Relaxed structures: Fm-3m Pt(100) on Fm-3m ScAs(100)

2 cells of Pt(100) on 1 of ScAs(100), with [010] along [011]; the film is strained by −1.7% and −1.7% in the plane and +2.7% along its normal. The learned potential PET-MAD placed the film on the substrate, for up to three pairs of terminations. DFT then relaxed up to 6 Å on each side of the interface, with the rest of the substrate held and the rest of the film rigid, and the same atoms of each slab alone.

The interface (As5Pt12Sc5), relaxed in r2SCAN+rVV10:
22
Lattice="3.868 0 0 0 3.868 0 0 0 36" pbc="T T F"
As 1.936 1.936 6.514
Sc 3.866 0.005 6.695
As 3.867 0.001 9.334
Sc 1.934 1.936 9.312
Sc 0 0 12.052
As 1.934 1.934 12.052
Sc 1.936 1.932 14.776
As 0.002 3.866 14.754
Sc 0.004 3.865 17.394
As 1.938 1.931 17.62
Pt 0.005 1.93 19.459
Pt 1.939 3.864 19.459
Pt 1.94 1.93 21.488
Pt 0.006 3.864 21.586
Pt 0.006 1.929 23.544
Pt 1.94 3.863 23.544
Pt 1.94 1.929 25.531
Pt 0.006 3.863 25.531
Pt 0.005 1.928 27.543
Pt 1.939 3.862 27.543
Pt 1.938 1.928 29.505
Pt 0.004 3.862 29.505

The strained slab of Fm-3m Pt(100) alone (Pt12), relaxed in r2SCAN+rVV10:
12
Lattice="3.868 0 0 0 3.868 0 0 0 23.04" pbc="T T F"
Pt 0.013 1.926 6.581
Pt 1.947 3.86 6.581
Pt 1.948 1.926 8.533
Pt 0.014 3.86 8.533
Pt 0.015 1.926 10.527
Pt 1.949 3.86 10.527
Pt 1.95 1.926 12.522
Pt 0.016 3.86 12.522
Pt 0.015 1.925 14.534
Pt 1.949 3.859 14.534
Pt 1.947 1.925 16.496
Pt 0.013 3.859 16.496
